Relaxed surfaces of PdO2 (P-3m1)

Miller indices refer to the conventional cell with roughly a = 3.1 Å, c = 4.1 Å. A slab's termination, or an adsorbate's site, needn't be the most stable one. Unless it was free, the lattice is the bulk crystal's, which may come from another functional.

A (0001) slab (8 O and 4 Pd atoms), relaxed in r2SCAN+rVV10:
12
Lattice="3.0777 0 0 -1.5388 2.6653 0 0 0 28.8723" pbc="T T F"
O 1.539 0.888 7.333
Pd 0 0 8.29
O 0 1.777 9.241
O 1.539 0.888 11.436
Pd 0 0 12.388
O 0 1.777 13.34
O 1.539 0.888 15.532
Pd 0 0 16.484
O 0 1.777 17.437
O 1.539 0.888 19.631
Pd 0 0 20.583
O 0 1.777 21.539

A (0001) slab (12 O and 6 Pd atoms), relaxed in r2SCAN+rVV10 with the first 6 atoms held:
18
Lattice="3.0777 0 0 -1.5388 2.6653 0 0 0 37.3042" pbc="T T F"
O 1.539 0.888 15.572
Pd 0 0 16.544
O 0 1.777 17.516
O 1.539 0.888 19.788
Pd 0 0 20.76
O 0 1.777 21.732
O 1.539 0.888 7.344
Pd 0 0 8.301
O 0 1.777 9.252
O 1.539 0.888 11.481
Pd 0 0 12.433
O 0 1.777 13.386
O 1.539 0.888 23.918
Pd 0 0 24.871
O 0 1.777 25.824
O 1.539 0.888 28.052
Pd 0 0 29.004
O 0 1.777 29.96
